Relaxed structures from a DFT study of an adlayer of PhEt on Mo(111)

They can include metastable forms and reference structures, such as a clean host or a free molecule. Learned potentials proposed many of the starting structures, and made any amorphous part.

A slab (C40H50Mo108), relaxed in rev-vdW-DF2 with the first 54 atoms held:
198
Lattice="13.3588 0 0 -6.6794 11.5691 0 0 0 30" pbc="T T F"
Mo 0 2.571 6
Mo 4.453 2.571 6
Mo 8.906 2.571 6
Mo -2.226 6.427 6
Mo 2.227 6.427 6
Mo 6.679 6.427 6
Mo -4.453 10.284 6
Mo 0 10.284 6
Mo 4.453 10.284 6
Mo 2.227 1.286 6.909
Mo 6.679 1.286 6.909
Mo 11.132 1.286 6.909
Mo 0 5.142 6.909
Mo 4.453 5.142 6.909
Mo 8.906 5.142 6.909
Mo -2.226 8.998 6.909
Mo 2.226 8.998 6.909
Mo 6.679 8.998 6.909
Mo 0 0 7.818
Mo 4.453 0 7.818
Mo 8.906 0 7.818
Mo -2.227 3.856 7.818
Mo 2.226 3.856 7.818
Mo 6.679 3.856 7.818
Mo -4.453 7.713 7.818
Mo 0 7.713 7.818
Mo 4.453 7.713 7.818
Mo 0 2.571 8.727
Mo 4.453 2.571 8.727
Mo 8.906 2.571 8.727
Mo -2.226 6.427 8.727
Mo 2.227 6.427 8.727
Mo 6.679 6.427 8.727
Mo -4.453 10.284 8.727
Mo 0 10.284 8.727
Mo 4.453 10.284 8.727
Mo 2.227 1.286 9.636
Mo 6.679 1.286 9.636
Mo 11.132 1.286 9.636
Mo 0 5.142 9.636
Mo 4.453 5.142 9.636
Mo 8.906 5.142 9.636
Mo -2.226 8.998 9.636
Mo 2.226 8.998 9.636
Mo 6.679 8.998 9.636
Mo 0 0 10.545
Mo 4.453 0 10.545
Mo 8.906 0 10.545
Mo -2.227 3.856 10.545
Mo 2.226 3.856 10.545
Mo 6.679 3.856 10.545
Mo -4.453 7.713 10.545
Mo 0 7.713 10.545
Mo 4.453 7.713 10.545
Mo -0.005 2.571 11.455
Mo 4.45 2.571 11.46
Mo 8.912 2.574 11.459
Mo -2.228 6.43 11.475
Mo 2.22 6.429 11.47
Mo 6.684 6.437 11.464
Mo -4.449 10.283 11.469
Mo -0.009 10.277 11.47
Mo 4.451 10.278 11.468
Mo 6.694 1.29 12.335
Mo 2.232 1.281 12.39
Mo 11.121 1.277 12.399
Mo -0.001 5.139 12.4
Mo 8.91 5.142 12.39
Mo 4.461 5.153 12.385
Mo -2.229 8.992 12.386
Mo 2.226 8.998 12.378
Mo 6.67 8.991 12.385
Mo 6.674 11.559 13.245
Mo 4.459 0.024 13.313
Mo 2.232 3.853 13.279
Mo 6.686 3.853 13.259
Mo 11.128 3.856 13.274
Mo -4.443 7.721 13.323
Mo 0.001 7.697 13.325
Mo 4.434 7.713 13.29
Mo 2.225 11.564 13.289
Mo 0.006 2.56 14.144
Mo 4.45 2.594 14.168
Mo 8.915 2.557 14.205
Mo -2.244 6.432 14.24
Mo 2.237 6.413 14.218
Mo 6.717 6.423 14.194
Mo -4.443 10.277 14.192
Mo 0.031 10.285 14.166
Mo 4.403 10.293 14.211
Mo 4.507 5.14 15.029
Mo 8.879 5.15 15.047
Mo -2.211 9.03 15.036
Mo 6.658 8.956 15.01
Mo 2.219 1.285 15.122
Mo 6.722 1.335 15.059
Mo 11.122 1.271 15.144
Mo 0.01 5.108 15.107
Mo 2.231 9.028 15.112
Mo -2.225 3.865 15.738
Mo 6.664 11.549 15.693
Mo 2.235 3.814 15.778
Mo 4.482 7.643 15.827
Mo -0.07 7.715 15.753
Mo -2.206 11.531 15.758
Mo 8.813 0.072 15.926
Mo 6.748 3.852 15.863
Mo -4.461 7.784 16.042
H 1.988 8.764 17.14
C 6.836 0.665 17.287
C 6.225 2.01 17.313
C 12.588 1.233 17.442
H 5.131 2.023 17.394
C 3.072 8.493 17.44
H -0.562 11.388 17.432
C 0.699 1.193 17.457
C 11.9 2.524 17.457
C -0.676 3.737 17.494
C 1.498 2.43 17.594
C 0.782 3.688 17.555
H 2.65 6.35 17.559
H 6.266 7.226 17.645
H 6.812 9.669 17.561
C 7.629 8.939 17.654
H -4.115 10.404 17.699
H 3.76 10.547 17.716
C 7.3 7.561 17.753
C -4.38 9.351 17.813
C 3.294 7.154 17.926
H 12.103 0.445 18.034
C 8.117 0.454 18.001
H 10.932 2.547 17.979
C 6.936 3.105 17.971
H 3.909 3.892 17.971
H -1.102 4.572 18.048
C 8.306 6.608 18.026
H 1.101 0.372 18.072
H 1.227 4.517 18.125
H 8.048 5.553 18.132
C -3.384 8.395 18.109
C 3.84 9.523 18.093
H 3.249 1.408 18.318
C -3.716 7.029 18.251
H -2.357 8.719 18.279
H 6.299 3.911 18.379
H 1.568 11.011 18.421
H 10.395 5.057 18.47
H -1.715 6.336 18.464
H -0.154 9.029 18.527
C 2.609 2.258 18.63
C 8.112 2.793 18.75
C 8.647 1.53 18.821
C -2.725 6.075 18.826
C 3.471 3.48 18.905
C 4.156 6.919 19.021
H 0.799 6.842 19.173
C 4.657 9.26 19.172
H 10.568 0.701 19.3
H 8.511 3.581 19.395
H 2.881 4.278 19.379
H 4.303 5.891 19.359
H 2.132 1.944 19.583
H 4.303 3.231 19.581
C 0.099 8.837 19.578
H 5.206 10.085 19.639
C 4.82 7.945 19.68
C 9.704 1.14 19.83
C 0.641 7.606 19.942
H 10.682 3.058 20.209
H -0.519 10.801 20.248
H 9.295 0.303 20.43
H 0.361 4.726 20.431
C -2.762 6.119 20.36
C -0.104 9.832 20.537
H 9.585 5.896 20.732
H -2.473 7.115 20.728
H 6.689 8.151 20.706
C 10.203 2.237 20.764
H -2.067 5.384 20.791
C 5.697 7.693 20.875
H 2.548 5.884 21.035
H 5.867 6.608 20.979
C 1.009 7.343 21.269
H 9.385 2.666 21.363
H 10.953 1.832 21.459
C 0.718 4.812 21.47
C 1.641 6.025 21.648
H 1.246 3.878 21.717
C 0.242 9.578 21.865
H -0.163 4.891 22.123
H 4.935 9.338 22.097
C 0.795 8.346 22.222
C 5.097 8.252 22.174
H 4.122 7.788 22.385
H 0.088 10.345 22.626
H 1.981 6.076 22.695
H 5.764 8.068 23.028
H 1.078 8.162 23.262

A slab (C40H50Mo108), relaxed in rev-vdW-DF2 with the first 54 atoms held:
198
Lattice="13.3588 0 0 -6.6794 11.5691 0 0 0 30" pbc="T T F"
Mo 0 2.571 6
Mo 4.453 2.571 6
Mo 8.906 2.571 6
Mo -2.226 6.427 6
Mo 2.227 6.427 6
Mo 6.679 6.427 6
Mo -4.453 10.284 6
Mo 0 10.284 6
Mo 4.453 10.284 6
Mo 2.227 1.286 6.909
Mo 6.679 1.286 6.909
Mo 11.132 1.286 6.909
Mo 0 5.142 6.909
Mo 4.453 5.142 6.909
Mo 8.906 5.142 6.909
Mo -2.226 8.998 6.909
Mo 2.226 8.998 6.909
Mo 6.679 8.998 6.909
Mo 0 0 7.818
Mo 4.453 0 7.818
Mo 8.906 0 7.818
Mo -2.227 3.856 7.818
Mo 2.226 3.856 7.818
Mo 6.679 3.856 7.818
Mo -4.453 7.713 7.818
Mo 0 7.713 7.818
Mo 4.453 7.713 7.818
Mo 0 2.571 8.727
Mo 4.453 2.571 8.727
Mo 8.906 2.571 8.727
Mo -2.226 6.427 8.727
Mo 2.227 6.427 8.727
Mo 6.679 6.427 8.727
Mo -4.453 10.284 8.727
Mo 0 10.284 8.727
Mo 4.453 10.284 8.727
Mo 2.227 1.286 9.636
Mo 6.679 1.286 9.636
Mo 11.132 1.286 9.636
Mo 0 5.142 9.636
Mo 4.453 5.142 9.636
Mo 8.906 5.142 9.636
Mo -2.226 8.998 9.636
Mo 2.226 8.998 9.636
Mo 6.679 8.998 9.636
Mo 0 0 10.545
Mo 4.453 0 10.545
Mo 8.906 0 10.545
Mo -2.227 3.856 10.545
Mo 2.226 3.856 10.545
Mo 6.679 3.856 10.545
Mo -4.453 7.713 10.545
Mo 0 7.713 10.545
Mo 4.453 7.713 10.545
Mo 0.006 2.574 11.459
Mo 4.448 2.571 11.455
Mo 8.903 2.571 11.46
Mo -2.222 6.437 11.464
Mo 2.225 6.43 11.475
Mo 6.673 6.429 11.47
Mo -4.455 10.277 11.468
Mo 0.004 10.282 11.469
Mo 4.444 10.277 11.47
Mo 11.148 1.29 12.335
Mo 2.215 1.277 12.399
Mo 6.685 1.281 12.39
Mo 0.004 5.141 12.39
Mo 4.452 5.139 12.4
Mo 8.914 5.153 12.385
Mo -2.235 8.991 12.385
Mo 2.224 8.992 12.386
Mo 6.679 8.998 12.378
Mo -2.231 11.559 13.245
Mo 8.912 0.024 13.313
Mo -2.22 3.853 13.259
Mo 2.222 3.855 13.274
Mo 6.685 3.853 13.279
Mo 0.01 7.72 13.323
Mo 4.454 7.697 13.325
Mo 8.887 7.713 13.29
Mo 6.678 11.564 13.289
Mo 4.459 2.56 14.144
Mo 0.01 2.557 14.205
Mo 8.904 2.594 14.169
Mo -2.188 6.422 14.194
Mo 2.209 6.432 14.24
Mo 6.691 6.413 14.217
Mo -4.503 10.293 14.211
Mo 0.01 10.277 14.192
Mo 4.484 10.285 14.166
Mo -0.026 5.149 15.048
Mo 8.96 5.139 15.029
Mo -2.247 8.956 15.009
Mo 2.242 9.03 15.036
Mo 2.216 1.271 15.144
Mo 6.672 1.285 15.122
Mo 11.175 1.335 15.06
Mo 4.463 5.109 15.106
Mo 6.684 9.028 15.112
Mo 2.231 3.865 15.739
Mo -2.241 11.548 15.693
Mo 6.687 3.814 15.778
Mo 8.936 7.643 15.826
Mo 4.383 7.714 15.753
Mo 2.247 11.531 15.757
Mo 13.266 0.071 15.928
Mo -2.156 3.852 15.863
Mo -0.008 7.785 16.041
H 6.441 8.76 17.136
C 11.293 0.665 17.288
C 10.684 2.011 17.315
C 3.684 1.232 17.442
H 9.59 2.025 17.397
C 7.525 8.49 17.438
H 3.894 11.389 17.433
C 5.154 1.19 17.456
C 2.997 2.524 17.458
C 3.782 3.736 17.496
C 5.955 2.426 17.594
C 5.24 3.685 17.558
H 7.104 6.346 17.552
H -2.639 7.229 17.648
H -2.09 9.671 17.563
C -1.274 8.94 17.656
H 0.343 10.404 17.698
H -5.147 10.544 17.717
C -1.604 7.563 17.754
C 0.076 9.351 17.813
C 7.747 7.151 17.922
H 3.198 0.445 18.034
C 12.574 0.453 18.004
H 2.029 2.548 17.979
C 11.396 3.106 17.971
H 8.367 3.888 17.972
H 3.356 4.572 18.049
C -0.6 6.609 18.025
H 5.555 0.369 18.071
H 5.686 4.512 18.129
H -0.858 5.554 18.132
C 1.072 8.394 18.107
C -5.068 9.519 18.093
C 0.738 7.028 18.249
H 7.707 1.402 18.309
H 2.1 8.716 18.276
H 10.76 3.913 18.379
H 6.022 11.011 18.426
H 1.489 5.056 18.465
H 2.738 6.335 18.466
H 4.319 9.004 18.516
C 7.068 2.25 18.627
C -0.785 2.794 18.748
C -0.252 1.53 18.821
C 1.728 6.072 18.824
C 7.931 3.471 18.905
C 8.607 6.914 19.018
H 5.269 6.818 19.171
C -4.251 9.255 19.172
H 1.668 0.699 19.302
H -0.384 3.582 19.39
H 7.343 4.266 19.386
H 8.755 5.886 19.355
H 6.594 1.932 19.579
H 8.765 3.218 19.578
C 4.558 8.81 19.571
H -3.702 10.079 19.641
C -4.089 7.939 19.679
C 0.804 1.14 19.83
C 5.097 7.579 19.939
H 1.784 3.059 20.205
H 3.922 10.769 20.238
H 0.394 0.305 20.431
H 4.793 4.695 20.437
C 1.685 6.112 20.358
C 4.336 9.8 20.53
H 0.671 5.888 20.725
H 1.972 7.108 20.73
H -2.228 8.155 20.718
C 1.305 2.239 20.762
H 2.378 5.376 20.79
C -3.217 7.687 20.878
H 6.981 5.849 21.042
H -3.038 6.603 20.977
C 5.444 7.312 21.27
H 0.488 2.669 21.361
H 2.055 1.834 21.457
C 5.15 4.782 21.475
H 5.676 3.848 21.724
C 6.073 5.994 21.653
C 4.662 9.543 21.862
H 4.267 4.862 22.128
H -4.003 9.317 22.105
C -3.831 8.232 22.175
C 5.214 8.311 22.224
H 8.556 7.758 22.377
H 4.494 10.307 22.623
H 6.412 6.046 22.701
H -3.169 8.049 23.034
H 5.48 8.124 23.267

A slab (C40H50Mo108), relaxed in rev-vdW-DF2 with the first 54 atoms held:
198
Lattice="13.3588 0 0 -6.6794 11.5691 0 0 0 30" pbc="T T F"
Mo 0 2.571 6
Mo 4.453 2.571 6
Mo 8.906 2.571 6
Mo -2.226 6.427 6
Mo 2.227 6.427 6
Mo 6.679 6.427 6
Mo -4.453 10.284 6
Mo 0 10.284 6
Mo 4.453 10.284 6
Mo 2.227 1.286 6.909
Mo 6.679 1.286 6.909
Mo 11.132 1.286 6.909
Mo 0 5.142 6.909
Mo 4.453 5.142 6.909
Mo 8.906 5.142 6.909
Mo -2.226 8.998 6.909
Mo 2.226 8.998 6.909
Mo 6.679 8.998 6.909
Mo 0 0 7.818
Mo 4.453 0 7.818
Mo 8.906 0 7.818
Mo -2.227 3.856 7.818
Mo 2.226 3.856 7.818
Mo 6.679 3.856 7.818
Mo -4.453 7.713 7.818
Mo 0 7.713 7.818
Mo 4.453 7.713 7.818
Mo 0 2.571 8.727
Mo 4.453 2.571 8.727
Mo 8.906 2.571 8.727
Mo -2.226 6.427 8.727
Mo 2.227 6.427 8.727
Mo 6.679 6.427 8.727
Mo -4.453 10.284 8.727
Mo 0 10.284 8.727
Mo 4.453 10.284 8.727
Mo 2.227 1.286 9.636
Mo 6.679 1.286 9.636
Mo 11.132 1.286 9.636
Mo 0 5.142 9.636
Mo 4.453 5.142 9.636
Mo 8.906 5.142 9.636
Mo -2.226 8.998 9.636
Mo 2.226 8.998 9.636
Mo 6.679 8.998 9.636
Mo 0 0 10.545
Mo 4.453 0 10.545
Mo 8.906 0 10.545
Mo -2.227 3.856 10.545
Mo 2.226 3.856 10.545
Mo 6.679 3.856 10.545
Mo -4.453 7.713 10.545
Mo 0 7.713 10.545
Mo 4.453 7.713 10.545
Mo -0.003 2.571 11.46
Mo 4.459 2.575 11.459
Mo 8.901 2.571 11.455
Mo -2.233 6.429 11.47
Mo 2.231 6.436 11.464
Mo 6.677 6.43 11.476
Mo -4.463 10.277 11.47
Mo -0.002 10.277 11.467
Mo 4.457 10.282 11.469
Mo 2.241 1.291 12.335
Mo 6.669 1.278 12.399
Mo 11.139 1.281 12.39
Mo 4.457 5.141 12.391
Mo 8.905 5.139 12.4
Mo 0.008 5.152 12.385
Mo -2.227 8.998 12.375
Mo 2.218 8.99 12.385
Mo 6.676 8.992 12.386
Mo 2.222 11.559 13.244
Mo 0.005 0.024 13.313
Mo -2.22 3.853 13.279
Mo 2.233 3.854 13.259
Mo 6.676 3.856 13.276
Mo -0.02 7.712 13.29
Mo 4.462 7.72 13.324
Mo 8.906 7.698 13.325
Mo -2.229 11.564 13.287
Mo 8.914 2.56 14.145
Mo -0.003 2.595 14.17
Mo 4.464 2.558 14.206
Mo -2.216 6.414 14.217
Mo 2.263 6.421 14.194
Mo 6.659 6.432 14.242
Mo -4.424 10.286 14.164
Mo -0.051 10.293 14.208
Mo 4.463 10.276 14.192
Mo 0.054 5.14 15.03
Mo 4.429 5.149 15.049
Mo 2.203 8.955 15.007
Mo 6.692 9.029 15.037
Mo 2.268 1.337 15.058
Mo 6.67 1.271 15.141
Mo 11.123 1.286 15.127
Mo 8.915 5.112 15.105
Mo -2.222 9.027 15.109
Mo 6.693 3.86 15.744
Mo 2.21 11.544 15.69
Mo 11.141 3.82 15.779
Mo 0.031 7.642 15.829
Mo 8.836 7.717 15.753
Mo -6.658 11.53 15.758
Mo 4.36 0.072 15.921
Mo 2.298 3.855 15.864
Mo 4.435 7.785 16.046
H -2.467 8.786 17.121
C 2.382 0.67 17.284
C 1.78 2.018 17.315
C 8.156 1.225 17.442
C 9.627 1.183 17.449
H 0.686 2.038 17.396
C -1.382 8.503 17.422
H -5.021 11.398 17.434
C 7.468 2.517 17.462
C 8.254 3.727 17.505
C 10.427 2.418 17.595
C 9.711 3.676 17.571
H -1.835 6.368 17.563
H 2.385 9.692 17.59
H 1.798 7.262 17.676
C 3.19 8.95 17.678
H 4.826 10.392 17.721
H -0.658 10.549 17.673
C 2.84 7.577 17.771
C 4.546 9.342 17.828
C -1.188 7.169 17.931
H 7.674 0.438 18.038
C 3.666 0.454 17.991
H 6.502 2.541 17.986
C 2.497 3.109 17.974
H -0.552 3.918 18.015
C 3.833 6.607 18.027
H 10.029 0.359 18.06
H 10.154 4.501 18.146
H 7.83 4.559 18.064
H 3.561 5.555 18.128
C 5.531 8.369 18.107
C -0.603 9.529 18.068
C 5.179 7.006 18.238
H 12.195 1.406 18.292
H 7.168 6.29 18.346
H 6.565 8.675 18.267
H 1.862 3.915 18.385
H 5.912 5.022 18.383
H -2.877 11.009 18.403
H -4.584 9.31 18.529
C 11.542 2.237 18.626
C 4.203 1.524 18.814
C 3.672 2.789 18.751
C 6.178 6.029 18.755
H -3.921 6.937 18.839
C -0.974 3.465 18.937
C -0.357 6.937 19.049
C 0.193 9.268 19.164
H 6.149 0.736 19.262
H 4.075 3.573 19.398
H -1.572 4.235 19.446
H -0.251 5.915 19.42
C -4.334 8.941 19.531
H 11.071 1.89 19.569
H -0.131 3.206 19.597
H 0.753 10.09 19.626
C -3.963 7.609 19.703
C 0.319 7.961 19.699
C 5.269 1.122 19.806
H 6.193 3.044 20.281
C 6.224 6.032 20.288
H 4.887 0.242 20.36
H -4.675 10.851 20.48
C -4.387 9.805 20.627
H 6.974 5.319 20.661
H 5.245 5.755 20.71
H 6.492 7.03 20.667
C 5.728 2.188 20.794
H 2.144 8.194 20.797
C 1.155 7.717 20.924
H 1.339 6.635 21.032
C -3.643 7.141 20.978
H -3.352 6.097 21.121
H 4.891 2.571 21.398
H 6.479 1.772 21.482
C -4.074 9.347 21.913
C -3.701 8.005 22.07
H 0.311 9.341 22.118
C 0.488 8.258 22.198
H -0.488 7.776 22.359
H -2.298 11.411 22.561
H -4.78 11.117 22.897
H -3.457 7.633 23.07
H 1.117 8.08 23.083
C -4.088 10.283 23.096
C -2.694 10.841 23.414
H -1.984 10.028 23.629
H -4.477 9.751 23.98
H -2.724 11.51 24.287

A slab (C40H50Mo108), relaxed in rev-vdW-DF2 with the first 54 atoms held:
198
Lattice="13.3588 0 0 -6.6794 11.5691 0 0 0 30" pbc="T T F"
Mo 0 2.571 6
Mo 4.453 2.571 6
Mo 8.906 2.571 6
Mo -2.226 6.427 6
Mo 2.227 6.427 6
Mo 6.679 6.427 6
Mo -4.453 10.284 6
Mo 0 10.284 6
Mo 4.453 10.284 6
Mo 2.227 1.286 6.909
Mo 6.679 1.286 6.909
Mo 11.132 1.286 6.909
Mo 0 5.142 6.909
Mo 4.453 5.142 6.909
Mo 8.906 5.142 6.909
Mo -2.226 8.998 6.909
Mo 2.226 8.998 6.909
Mo 6.679 8.998 6.909
Mo 0 0 7.818
Mo 4.453 0 7.818
Mo 8.906 0 7.818
Mo -2.227 3.856 7.818
Mo 2.226 3.856 7.818
Mo 6.679 3.856 7.818
Mo -4.453 7.713 7.818
Mo 0 7.713 7.818
Mo 4.453 7.713 7.818
Mo 0 2.571 8.727
Mo 4.453 2.571 8.727
Mo 8.906 2.571 8.727
Mo -2.226 6.427 8.727
Mo 2.227 6.427 8.727
Mo 6.679 6.427 8.727
Mo -4.453 10.284 8.727
Mo 0 10.284 8.727
Mo 4.453 10.284 8.727
Mo 2.227 1.286 9.636
Mo 6.679 1.286 9.636
Mo 11.132 1.286 9.636
Mo 0 5.142 9.636
Mo 4.453 5.142 9.636
Mo 8.906 5.142 9.636
Mo -2.226 8.998 9.636
Mo 2.226 8.998 9.636
Mo 6.679 8.998 9.636
Mo 0 0 10.545
Mo 4.453 0 10.545
Mo 8.906 0 10.545
Mo -2.227 3.856 10.545
Mo 2.226 3.856 10.545
Mo 6.679 3.856 10.545
Mo -4.453 7.713 10.545
Mo 0 7.713 10.545
Mo 4.453 7.713 10.545
Mo 0.004 2.572 11.453
Mo 4.449 2.571 11.455
Mo 8.898 2.571 11.462
Mo -2.236 6.436 11.468
Mo 2.229 6.427 11.466
Mo 6.684 6.43 11.483
Mo -4.455 10.274 11.471
Mo 0.005 10.287 11.459
Mo 4.455 10.28 11.467
Mo 11.145 1.291 12.338
Mo 2.214 1.276 12.396
Mo 6.68 1.286 12.392
Mo -0.009 5.14 12.375
Mo 4.46 5.144 12.407
Mo 8.91 5.147 12.406
Mo -2.233 8.991 12.392
Mo 2.235 8.993 12.368
Mo 6.682 8.996 12.402
Mo 0.009 0.007 13.27
Mo 8.92 0.025 13.315
Mo 11.122 3.846 13.255
Mo 2.223 3.851 13.258
Mo 6.682 3.862 13.292
Mo 0.003 7.719 13.287
Mo 4.466 7.691 13.312
Mo 8.889 7.713 13.337
Mo -2.233 11.562 13.251
Mo 4.442 2.564 14.146
Mo 0.001 2.568 14.205
Mo 8.909 2.586 14.178
Mo -2.25 6.417 14.213
Mo 2.233 6.417 14.228
Mo 6.704 6.425 14.233
Mo -4.472 10.286 14.213
Mo 0.013 10.289 14.204
Mo 4.47 10.283 14.175
Mo -0.042 5.155 14.998
Mo -2.206 8.979 15.007
Mo 2.245 9.009 14.996
Mo 6.68 1.289 15.099
Mo 11.169 1.31 15.071
Mo 4.456 5.12 15.12
Mo 8.944 5.115 15.057
Mo 6.643 9.039 15.065
Mo 2.235 1.279 15.154
Mo 2.188 3.901 15.725
Mo 0.061 7.728 15.73
Mo -2.198 11.535 15.716
Mo 6.65 3.789 15.795
Mo 4.415 7.739 15.815
Mo 2.193 11.512 15.758
Mo 13.31 0.057 15.888
Mo -2.151 3.823 15.863
Mo -4.448 7.765 16.024
C 11.437 0.642 17.302
C 10.754 1.951 17.335
C 3.568 1.236 17.42
C 2.878 2.527 17.42
H 4.088 11.344 17.449
C 5.028 1.202 17.499
H 9.663 1.904 17.461
C 5.12 3.703 17.543
C 3.652 3.755 17.492
C 5.824 2.436 17.606
H -1.537 6.064 17.638
H 3.014 7.159 17.735
H 8.35 3.673 17.808
H 6.943 6.223 17.821
C 7.495 8.323 17.818
H 6.463 8.688 17.819
C -4.783 9.244 17.843
H -4.98 10.313 17.756
H 1.896 2.545 17.913
C 7.767 6.933 17.883
C -3.449 8.783 17.949
H 3.055 0.441 17.975
C 12.75 0.508 17.993
C 11.428 3.087 17.961
C 9.107 6.478 17.985
C -3.168 7.394 18.047
H -2.623 9.497 18.021
H 5.426 0.377 18.113
H 5.581 4.515 18.118
H 3.191 4.566 18.077
H 9.311 5.413 18.08
H -1.059 7.707 18.118
H 2.908 9.607 18.11
C -1.787 6.893 18.332
H 7.501 1.356 18.395
H 10.766 3.868 18.373
C 3.721 7.638 18.442
H 6.248 11.072 18.419
C 6.93 2.272 18.648
C -0.737 2.844 18.736
C 3.624 9.016 18.687
C -0.147 1.606 18.822
C 7.897 3.433 18.795
H 4.561 5.768 19.103
H 7.409 4.34 19.18
C 4.55 6.847 19.25
H 0.203 10.525 19.227
H 1.743 0.761 19.414
H -0.377 3.662 19.362
H 8.72 3.181 19.483
H 0.635 8.111 19.548
H 6.444 2.076 19.627
C 4.388 9.592 19.701
C -1.625 6.424 19.782
C 0.882 1.272 19.88
H -0.617 6.014 19.945
H 4.29 10.658 19.917
H -2.354 5.633 20.019
H 1.869 3.211 20.123
C 0.682 10.181 20.148
C 5.326 7.412 20.268
C 0.918 8.818 20.332
H 0.432 0.506 20.542
H -1.778 7.253 20.49
C 5.234 8.796 20.476
H 7.2 6.425 20.551
C 1.39 2.43 20.736
H 5.473 4.564 20.662
H 1.711 6.344 20.714
H 7.593 0.594 20.978
C 6.256 6.57 21.112
C 1.089 11.096 21.119
H 0.575 2.9 21.307
H 5.821 9.255 21.277
H 2.14 2.07 21.456
C 5.703 5.203 21.528
C 1.557 8.34 21.481
C 1.813 6.867 21.68
H 2.86 6.723 21.996
H 6.532 7.144 22.011
H 6.435 4.663 22.145
H 4.777 5.311 22.114
C 1.73 10.635 22.272
H -0.172 6.335 22.423
C 1.96 9.271 22.448
C 0.881 6.23 22.719
H 1.099 5.158 22.838
H 2.059 11.345 23.034
H 2.476 8.921 23.347
H 0.999 6.713 23.701
